Relaxed structures from a DFT study of Pt on Al's site at the antiphase boundary on (110) in IrAl (Pm-3m)

They can include metastable forms and reference structures, such as a clean host or a free molecule. Learned potentials proposed many of the starting structures, and made any amorphous part.

A guest at one site (Al65Ir66Pt), relaxed in r2SCAN:
132
Lattice="0 8.4674 0 -8.9811 0 0 -1.4968 0.7234 23.4705" pbc="T T T"
Ir -8.978 1.73 0.925
Ir -5.984 1.731 0.924
Ir -2.991 1.73 0.924
Al -7.481 3.848 0.933
Al -4.487 3.848 0.933
Al -1.494 3.848 0.933
Ir -8.978 5.965 0.925
Ir -5.984 5.966 0.926
Ir -2.991 5.965 0.926
Al -7.481 8.08 0.935
Al -4.487 8.081 0.934
Al -1.494 8.08 0.935
Al -4.488 1.729 3.049
Ir -8.978 3.847 3.028
Ir -5.984 3.849 3.029
Ir -2.992 3.848 3.03
Ir -8.979 8.078 3.032
Ir -5.984 8.081 3.033
Ir -2.992 8.081 3.033
Al -7.48 1.729 3.051
Al -1.496 1.729 3.051
Al -7.482 5.964 3.055
Al -4.488 5.964 3.056
Al -1.494 5.963 3.055
Ir -8.979 1.724 5.125
Ir -5.98 1.727 5.134
Ir -2.996 1.726 5.134
Ir -8.979 5.957 5.139
Ir -5.985 5.961 5.14
Ir -2.992 5.961 5.14
Al -7.479 3.843 5.17
Al -4.488 3.844 5.173
Al -1.497 3.843 5.17
Al -7.48 8.074 5.178
Al -4.488 8.075 5.186
Al -1.496 8.074 5.178
Ir -8.979 3.829 7.214
Ir -5.98 3.832 7.235
Ir -2.996 3.832 7.235
Ir -8.978 8.067 7.237
Ir -5.988 8.066 7.247
Ir -2.989 8.066 7.248
Al -7.46 1.721 7.276
Al -4.488 1.715 7.329
Al -1.516 1.72 7.274
Al -7.484 5.953 7.313
Al -4.488 5.956 7.313
Al -1.492 5.953 7.313
Ir -8.981 1.726 9.228
Ir -6.012 1.603 9.366
Ir -2.963 1.606 9.366
Al -7.461 3.784 9.44
Al -4.488 3.752 9.442
Al -1.517 3.788 9.439
Ir -8.978 5.832 9.353
Ir -5.979 5.843 9.355
Ir -2.998 5.845 9.356
Al -7.504 7.994 9.48
Al -4.487 8.006 9.46
Al -1.473 7.994 9.481
Pt -8.973 0.44 11.467
Al -6.015 0.452 11.663
Al -2.956 0.454 11.664
Ir -7.47 2.634 11.74
Ir -4.488 2.608 11.737
Ir -1.499 2.638 11.732
Al -8.975 4.685 11.656
Al -5.966 4.689 11.653
Al -3.005 4.69 11.653
Ir -4.485 6.85 11.741
Ir -7.444 6.768 11.799
Ir -1.524 6.772 11.798
Al -8.978 2.451 13.775
Al -5.987 2.474 13.79
Al -2.983 2.473 13.786
Al -8.976 6.71 13.812
Al -5.967 6.7 13.811
Al -3.004 6.7 13.811
Ir -7.474 4.59 13.873
Ir -4.486 4.588 13.87
Ir -1.498 4.59 13.872
Ir -7.469 8.816 13.884
Ir -4.486 8.834 13.863
Ir -1.502 8.814 13.882
Al -8.977 4.574 15.923
Al -5.983 4.575 15.931
Al -2.988 4.575 15.931
Al -8.977 8.809 15.929
Al -5.988 8.811 15.925
Al -2.983 8.81 15.923
Ir -7.482 2.463 15.965
Ir -4.485 2.458 15.965
Ir -1.489 2.463 15.965
Ir -7.479 6.683 15.98
Ir -4.486 6.694 15.972
Ir -1.492 6.682 15.98
Al -8.977 2.453 18.048
Al -5.983 2.453 18.046
Al -2.989 2.454 18.046
Ir -7.48 4.567 18.078
Ir -4.486 4.57 18.074
Ir -1.492 4.567 18.078
Al -8.977 6.687 18.053
Al -5.983 6.687 18.054
Al -2.988 6.687 18.053
Ir -7.479 8.805 18.073
Ir -4.486 8.803 18.071
Ir -1.493 8.805 18.072
Ir -7.48 2.451 20.18
Ir -4.487 2.451 20.178
Ir -1.493 2.451 20.18
Al -8.977 4.569 20.17
Al -5.983 4.569 20.17
Al -2.99 4.569 20.169
Ir -7.48 6.686 20.181
Ir -4.487 6.686 20.18
Ir -1.493 6.687 20.181
Al -8.977 8.804 20.169
Al -5.983 8.804 20.168
Al -2.99 8.804 20.169
Al -8.978 2.453 22.286
Al -5.983 2.453 22.286
Al -2.99 2.453 22.286
Ir -7.481 4.57 22.288
Ir -4.487 4.57 22.287
Ir -1.494 4.57 22.288
Al -8.978 6.687 22.288
Al -5.983 6.687 22.288
Al -2.991 6.687 22.288
Ir -7.481 8.804 22.288
Ir -4.487 8.804 22.288
Ir -1.493 8.804 22.288

A guest at one site (Al65Ir66Pt), relaxed in r2SCAN:
132
Lattice="0 8.4674 0 -8.9811 0 0 -1.4968 0.7234 23.4705" pbc="T T T"
Ir -8.978 1.732 0.929
Ir -5.984 1.732 0.928
Ir -2.99 1.731 0.928
Al -7.481 3.848 0.936
Al -4.487 3.848 0.935
Al -1.494 3.848 0.935
Ir -8.978 5.966 0.929
Ir -5.984 5.965 0.929
Ir -2.99 5.965 0.928
Al -7.481 8.082 0.937
Al -4.487 8.082 0.937
Al -1.494 8.082 0.937
Ir -8.978 3.849 3.034
Ir -5.984 3.848 3.032
Ir -2.991 3.848 3.032
Ir -8.978 8.082 3.034
Ir -5.984 8.082 3.034
Ir -2.991 8.081 3.034
Al -7.48 1.73 3.056
Al -4.487 1.73 3.055
Al -1.494 1.73 3.056
Al -7.482 5.964 3.056
Al -4.487 5.964 3.056
Al -1.493 5.964 3.056
Ir -8.978 1.726 5.138
Ir -5.983 1.725 5.137
Ir -2.992 1.726 5.138
Ir -8.978 5.961 5.141
Ir -5.985 5.96 5.137
Ir -2.989 5.96 5.138
Al -7.481 3.841 5.175
Al -4.487 3.841 5.172
Al -1.494 3.841 5.175
Al -7.481 8.075 5.179
Al -4.487 8.076 5.179
Al -1.494 8.075 5.179
Ir -8.978 3.826 7.237
Ir -5.983 3.825 7.233
Ir -2.992 3.825 7.233
Ir -8.977 8.061 7.244
Ir -5.983 8.064 7.239
Ir -2.992 8.064 7.24
Al -7.482 1.712 7.306
Al -4.487 1.714 7.323
Al -1.492 1.712 7.307
Al -7.481 5.949 7.315
Al -4.486 5.949 7.301
Al -1.493 5.949 7.315
Ir -5.97 5.835 9.349
Ir -3.002 5.837 9.35
Ir -8.978 1.593 9.363
Ir -6.013 1.601 9.366
Ir -2.962 1.603 9.369
Al -4.487 3.744 9.439
Al -7.472 3.767 9.418
Al -1.503 3.768 9.416
Ir -8.978 5.825 9.369
Al -4.488 8 9.434
Al -7.485 7.981 9.452
Al -1.489 7.982 9.452
Al -5.961 4.71 11.635
Al -3.011 4.711 11.636
Al -8.976 0.473 11.683
Al -5.984 0.453 11.652
Al -2.989 0.452 11.653
Ir -7.41 2.635 11.664
Ir -1.56 2.634 11.659
Al -8.976 4.693 11.656
Ir -7.477 6.847 11.726
Ir -1.494 6.848 11.725
Ir -4.489 6.856 11.725
Ir -4.486 2.612 11.752
Pt -8.979 2.474 13.738
Al -5.996 2.473 13.793
Al -2.976 2.473 13.792
Ir -7.439 4.63 13.838
Ir -1.535 4.632 13.837
Al -8.977 6.705 13.788
Al -5.973 6.712 13.79
Al -3 6.712 13.788
Ir -4.487 4.605 13.858
Ir -7.446 8.78 13.877
Ir -4.486 8.833 13.862
Ir -1.527 8.781 13.877
Al -8.978 4.559 15.895
Al -5.984 4.58 15.931
Al -2.99 4.58 15.931
Al -8.977 8.816 15.921
Al -5.977 8.802 15.939
Al -2.997 8.802 15.939
Ir -7.457 2.451 15.988
Ir -4.487 2.463 15.965
Ir -1.518 2.45 15.988
Ir -7.481 6.685 15.977
Ir -4.487 6.691 15.972
Ir -1.494 6.685 15.977
Al -8.978 6.685 18.047
Al -8.978 2.454 18.05
Al -5.983 2.454 18.053
Al -2.99 2.454 18.054
Ir -7.483 4.574 18.08
Ir -4.487 4.57 18.077
Ir -1.491 4.574 18.079
Al -5.986 6.686 18.053
Al -2.988 6.686 18.053
Ir -7.481 8.797 18.084
Ir -4.487 8.802 18.08
Ir -1.492 8.796 18.085
Ir -7.48 2.452 20.184
Ir -4.487 2.452 20.182
Ir -1.493 2.452 20.184
Al -8.978 4.569 20.171
Al -5.985 4.57 20.17
Al -2.988 4.569 20.17
Ir -7.482 6.686 20.187
Ir -4.487 6.685 20.183
Ir -1.492 6.685 20.187
Al -8.978 8.803 20.173
Al -5.985 8.803 20.173
Al -2.989 8.803 20.173
Al -8.978 2.454 22.29
Al -5.984 2.454 22.289
Al -2.99 2.454 22.289
Ir -7.48 4.57 22.292
Ir -4.487 4.57 22.29
Ir -1.493 4.57 22.292
Al -8.978 6.687 22.29
Al -5.984 6.687 22.289
Al -2.99 6.687 22.289
Ir -7.481 8.805 22.293
Ir -4.487 8.804 22.291
Ir -1.494 8.805 22.293

A guest at one site (Al65Ir66Pt), relaxed in r2SCAN:
132
Lattice="0 8.4674 0 -8.9811 0 0 -1.4968 0.7234 23.4705" pbc="T T T"
Ir -8.978 1.73 0.935
Ir -5.984 1.73 0.935
Ir -2.991 1.729 0.932
Al -7.481 3.846 0.941
Al -4.487 3.846 0.939
Al -1.493 3.846 0.939
Ir -8.978 5.964 0.935
Ir -5.984 5.964 0.936
Ir -2.991 5.964 0.933
Al -7.481 8.08 0.941
Al -4.487 8.08 0.941
Al -1.494 8.08 0.941
Ir -8.978 3.846 3.038
Ir -5.984 3.845 3.038
Ir -2.991 3.845 3.036
Ir -8.978 8.079 3.038
Ir -5.984 8.079 3.038
Ir -2.991 8.079 3.038
Al -7.481 1.728 3.059
Al -4.487 1.727 3.058
Al -1.494 1.727 3.058
Al -7.481 5.961 3.059
Al -4.487 5.961 3.059
Al -1.494 5.961 3.059
Ir -8.978 1.722 5.142
Ir -5.985 1.722 5.141
Ir -2.991 1.721 5.141
Ir -8.978 5.956 5.142
Ir -5.984 5.955 5.141
Ir -2.991 5.955 5.141
Al -7.482 3.837 5.179
Al -4.488 3.837 5.179
Al -1.494 3.837 5.179
Al -7.481 8.071 5.18
Al -4.488 8.071 5.179
Al -1.493 8.071 5.18
Ir -8.978 3.822 7.24
Ir -5.985 3.821 7.239
Ir -2.99 3.821 7.239
Ir -8.978 8.057 7.24
Ir -5.985 8.055 7.239
Ir -2.991 8.056 7.239
Al -7.481 1.71 7.314
Al -4.487 1.709 7.31
Al -1.494 1.71 7.314
Al -7.482 5.944 7.312
Al -4.487 5.943 7.311
Al -1.492 5.944 7.313
Ir -8.978 1.59 9.361
Ir -5.98 1.591 9.357
Ir -2.992 1.592 9.359
Al -7.483 3.748 9.442
Al -4.488 3.749 9.438
Al -1.492 3.75 9.442
Ir -8.977 5.825 9.361
Ir -5.985 5.822 9.356
Ir -2.99 5.825 9.356
Al -7.479 7.983 9.44
Al -4.488 7.98 9.441
Al -1.496 7.983 9.441
Al -8.976 0.45 11.637
Al -5.981 0.455 11.645
Al -2.991 0.454 11.646
Al -5.987 4.689 11.645
Al -2.984 4.69 11.646
Ir -7.482 2.616 11.717
Ir -4.486 2.612 11.718
Ir -1.49 2.617 11.715
Al -8.976 4.691 11.653
Ir -7.477 6.839 11.716
Ir -4.487 6.842 11.724
Ir -1.495 6.839 11.715
Al -8.977 2.491 13.783
Al -5.975 2.497 13.769
Al -2.997 2.497 13.769
Ir -7.476 4.616 13.83
Ir -4.486 4.613 13.841
Ir -1.495 4.616 13.829
Al -8.976 6.737 13.789
Al -5.981 6.721 13.777
Al -2.991 6.721 13.776
Ir -7.45 8.855 13.8
Ir -1.52 8.853 13.798
Ir -4.485 8.842 13.852
Ir -7.437 2.519 15.938
Ir -1.537 2.521 15.937
Al -8.977 4.583 15.915
Al -5.973 4.588 15.919
Al -3 4.588 15.919
Al -6.007 8.82 15.924
Al -2.965 8.82 15.924
Ir -4.487 2.469 15.956
Ir -7.445 6.651 15.958
Ir -4.486 6.705 15.957
Ir -1.527 6.651 15.957
Pt -8.977 8.824 15.956
Al -8.978 2.427 18.014
Al -5.983 2.459 18.05
Al -2.99 2.459 18.05
Al -8.977 6.704 18.033
Ir -7.484 4.569 18.087
Ir -4.487 4.571 18.079
Ir -1.491 4.569 18.086
Al -5.978 6.681 18.055
Al -2.996 6.681 18.055
Ir -7.44 8.794 18.135
Ir -4.487 8.807 18.072
Ir -1.534 8.794 18.135
Ir -7.483 2.46 20.193
Ir -4.487 2.456 20.187
Ir -1.491 2.46 20.193
Al -8.978 4.569 20.168
Al -5.987 4.569 20.173
Al -2.987 4.569 20.173
Ir -7.481 6.677 20.199
Ir -4.487 6.683 20.19
Ir -1.493 6.677 20.199
Al -8.978 8.802 20.184
Al -5.976 8.804 20.184
Al -2.998 8.804 20.184
Al -8.978 2.453 22.292
Al -5.986 2.454 22.29
Al -2.989 2.454 22.29
Ir -7.482 4.569 22.302
Ir -4.487 4.569 22.296
Ir -1.492 4.569 22.302
Al -8.978 6.686 22.294
Al -5.985 6.685 22.293
Al -2.989 6.685 22.293
Ir -7.48 8.804 22.301
Ir -4.487 8.803 22.298
Ir -1.494 8.804 22.301

A guest at one site (Al65Ir66Pt), relaxed in r2SCAN:
132
Lattice="0 8.4674 0 -8.9811 0 0 -1.4968 0.7234 23.4705" pbc="T T T"
Ir -8.977 1.741 0.949
Ir -5.985 1.741 0.949
Ir -2.991 1.736 0.941
Al -7.481 3.849 0.937
Al -4.491 3.85 0.943
Al -1.49 3.85 0.943
Ir -8.976 5.959 0.948
Ir -5.986 5.959 0.949
Ir -2.991 5.964 0.94
Al -4.481 8.083 0.948
Al -1.5 8.082 0.948
Al -7.482 8.083 0.952
Ir -2.991 3.846 3.045
Ir -8.979 8.08 3.049
Ir -5.984 8.08 3.05
Ir -2.991 8.08 3.045
Al -7.482 1.729 3.063
Al -4.49 1.729 3.062
Al -1.493 1.729 3.062
Ir -8.977 3.847 3.05
Ir -5.986 3.846 3.05
Al -7.482 5.962 3.063
Al -4.489 5.961 3.062
Al -1.493 5.961 3.062
Ir -2.992 1.72 5.148
Ir -2.992 5.955 5.148
Ir -8.979 1.72 5.151
Ir -5.985 1.72 5.151
Al -7.482 3.836 5.185
Al -4.489 3.836 5.183
Al -1.494 3.836 5.184
Ir -8.979 5.955 5.151
Ir -5.985 5.955 5.151
Al -7.482 8.07 5.185
Al -4.488 8.07 5.185
Al -1.494 8.07 5.185
Ir -8.979 3.819 7.248
Ir -5.985 3.819 7.248
Ir -2.992 3.819 7.246
Ir -8.979 8.053 7.248
Ir -5.985 8.052 7.248
Ir -2.992 8.053 7.247
Al -7.482 1.707 7.318
Al -4.488 1.707 7.316
Al -1.494 1.707 7.317
Al -7.482 5.94 7.318
Al -4.488 5.94 7.316
Al -1.494 5.94 7.317
Ir -8.978 1.587 9.366
Ir -5.984 1.587 9.364
Ir -2.99 1.587 9.364
Al -7.482 3.744 9.447
Al -4.488 3.743 9.447
Al -1.495 3.744 9.446
Ir -8.978 5.82 9.365
Ir -5.984 5.82 9.365
Ir -2.991 5.821 9.364
Al -7.482 7.977 9.447
Al -4.488 7.976 9.447
Al -1.494 7.977 9.447
Al -8.976 0.449 11.65
Al -5.982 0.448 11.649
Al -2.988 0.448 11.649
Ir -7.479 2.604 11.727
Ir -4.486 2.604 11.732
Ir -1.494 2.605 11.728
Al -8.976 4.682 11.651
Al -5.983 4.682 11.651
Al -2.988 4.683 11.651
Ir -7.48 6.838 11.728
Ir -4.486 6.838 11.732
Ir -1.492 6.838 11.727
Al -8.976 2.485 13.779
Al -5.985 2.485 13.782
Al -2.987 2.485 13.782
Ir -7.481 4.606 13.842
Ir -4.485 4.605 13.847
Ir -1.49 4.606 13.842
Al -8.976 6.718 13.779
Al -5.985 6.717 13.781
Al -2.987 6.717 13.781
Ir -7.478 8.84 13.842
Ir -4.485 8.839 13.847
Ir -1.493 8.84 13.842
Ir -7.482 2.476 15.937
Ir -4.485 2.473 15.945
Ir -1.489 2.477 15.937
Al -8.976 4.588 15.919
Al -5.986 4.587 15.914
Al -2.985 4.587 15.914
Ir -7.48 6.697 15.935
Ir -4.485 6.7 15.944
Ir -1.491 6.697 15.934
Al -8.976 8.822 15.904
Al -5.977 8.822 15.911
Al -2.993 8.822 15.91
Al -5.979 2.465 18.035
Al -2.992 2.465 18.036
Ir -7.481 4.576 18.04
Ir -1.49 4.576 18.039
Al -5.978 6.689 18.035
Al -2.994 6.688 18.035
Ir -7.439 8.806 17.997
Ir -1.532 8.806 17.995
Al -8.976 2.438 18.064
Ir -4.486 4.577 18.052
Al -8.976 6.714 18.058
Ir -4.486 8.81 18.064
Ir -7.435 2.518 20.175
Ir -4.487 2.455 20.175
Ir -1.538 2.519 20.175
Al -8.977 4.573 20.165
Al -5.971 4.576 20.166
Al -3.002 4.576 20.166
Ir -7.44 6.63 20.171
Ir -1.533 6.631 20.171
Ir -4.486 6.695 20.174
Pt -8.977 8.811 20.173
Al -6.019 8.809 20.167
Al -2.955 8.809 20.167
Al -8.978 2.434 22.265
Al -5.979 2.463 22.295
Al -2.995 2.463 22.295
Ir -7.484 4.575 22.312
Ir -4.487 4.575 22.301
Ir -1.491 4.575 22.311
Al -8.978 6.716 22.265
Al -5.981 6.686 22.294
Al -2.993 6.687 22.294
Ir -4.487 8.808 22.289
Ir -7.44 8.809 22.36
Ir -1.535 8.809 22.358

A guest at one site (Al65Ir66Pt), relaxed in r2SCAN:
132
Lattice="0 8.4674 0 -8.9811 0 0 -1.4968 0.7234 23.4705" pbc="T T T"
Ir -2.991 1.735 0.928
Al -7.481 3.83 0.918
Al -4.483 3.857 0.945
Al -1.499 3.857 0.945
Ir -2.991 5.969 0.942
Al -7.481 8.11 0.913
Al -4.485 8.081 0.943
Al -1.497 8.081 0.943
Ir -9.018 1.739 0.999
Ir -5.945 1.739 1.001
Ir -8.976 5.97 0.953
Ir -5.987 5.969 0.953
Ir -2.991 3.851 3.049
Ir -2.991 8.079 3.048
Al -7.482 1.73 3.075
Al -4.482 1.729 3.069
Al -1.5 1.729 3.069
Ir -8.978 3.856 3.058
Ir -5.986 3.856 3.059
Al -7.482 5.964 3.059
Al -4.492 5.965 3.065
Al -1.491 5.965 3.065
Ir -8.976 8.074 3.056
Ir -5.988 8.075 3.056
Ir -8.98 1.722 5.158
Ir -5.984 1.722 5.158
Ir -2.992 1.722 5.153
Al -7.482 3.838 5.187
Al -4.49 3.839 5.186
Al -1.493 3.839 5.186
Ir -8.978 5.956 5.158
Ir -5.987 5.956 5.159
Ir -2.992 5.956 5.153
Al -7.482 8.071 5.186
Al -4.49 8.071 5.184
Al -1.493 8.071 5.184
Ir -2.992 3.819 7.25
Ir -2.992 8.054 7.249
Al -7.482 1.707 7.321
Al -4.488 1.707 7.32
Al -1.494 1.707 7.321
Ir -8.979 3.819 7.253
Ir -5.985 3.819 7.254
Al -7.482 5.941 7.321
Al -4.489 5.941 7.318
Al -1.494 5.941 7.318
Ir -8.979 8.054 7.253
Ir -5.985 8.053 7.253
Ir -8.979 1.586 9.37
Ir -5.984 1.586 9.37
Ir -2.991 1.587 9.368
Al -7.483 3.744 9.448
Al -4.489 3.743 9.448
Al -1.495 3.743 9.448
Ir -8.979 5.821 9.369
Ir -5.984 5.821 9.369
Ir -2.991 5.821 9.366
Al -7.482 7.976 9.449
Al -4.488 7.976 9.449
Al -1.495 7.977 9.448
Al -8.976 0.447 11.653
Al -5.982 0.447 11.653
Al -2.988 0.447 11.653
Ir -7.48 2.604 11.731
Ir -4.486 2.604 11.733
Ir -1.493 2.604 11.732
Al -8.976 4.682 11.653
Al -5.982 4.681 11.653
Al -2.989 4.682 11.653
Ir -7.479 6.837 11.732
Ir -4.486 6.837 11.735
Ir -1.493 6.837 11.732
Al -8.976 2.483 13.781
Al -5.983 2.483 13.781
Al -2.989 2.483 13.782
Ir -7.479 4.604 13.849
Ir -1.492 4.605 13.849
Al -8.976 6.717 13.781
Al -5.983 6.717 13.783
Al -2.988 6.717 13.783
Ir -7.479 8.839 13.848
Ir -1.492 8.839 13.848
Ir -4.485 4.604 13.852
Ir -4.485 8.839 13.852
Ir -7.478 2.469 15.944
Ir -4.485 2.468 15.949
Ir -1.493 2.469 15.943
Al -8.976 4.587 15.915
Al -5.984 4.587 15.917
Al -2.987 4.587 15.917
Ir -7.481 6.702 15.943
Ir -4.485 6.702 15.949
Ir -1.49 6.702 15.943
Al -8.976 8.82 15.915
Al -5.984 8.819 15.916
Al -2.987 8.819 15.916
Al -8.976 2.461 18.026
Al -5.977 2.461 18.033
Al -2.995 2.461 18.033
Ir -7.482 4.583 18.046
Ir -1.489 4.583 18.045
Al -8.976 6.694 18.042
Al -5.986 6.693 18.037
Al -2.985 6.693 18.037
Ir -7.48 8.802 18.043
Ir -1.492 8.802 18.043
Ir -4.486 4.579 18.054
Ir -4.486 8.807 18.052
Ir -7.44 2.452 20.103
Ir -1.532 2.452 20.101
Ir -7.482 6.688 20.149
Ir -1.49 6.689 20.148
Ir -4.486 2.456 20.174
Al -8.977 4.548 20.189
Al -5.981 4.577 20.159
Al -2.992 4.577 20.159
Ir -4.486 6.689 20.16
Al -8.977 8.828 20.183
Al -5.978 8.801 20.156
Al -2.994 8.801 20.157
Pt -8.977 2.457 22.286
Al -6.022 2.457 22.286
Al -2.952 2.457 22.286
Ir -7.438 4.636 22.29
Ir -4.487 4.57 22.287
Ir -1.536 4.637 22.29
Al -8.977 6.691 22.286
Al -5.971 6.691 22.286
Al -3.003 6.691 22.286
Ir -7.438 8.745 22.282
Ir -1.536 8.745 22.282
Ir -4.487 8.811 22.285
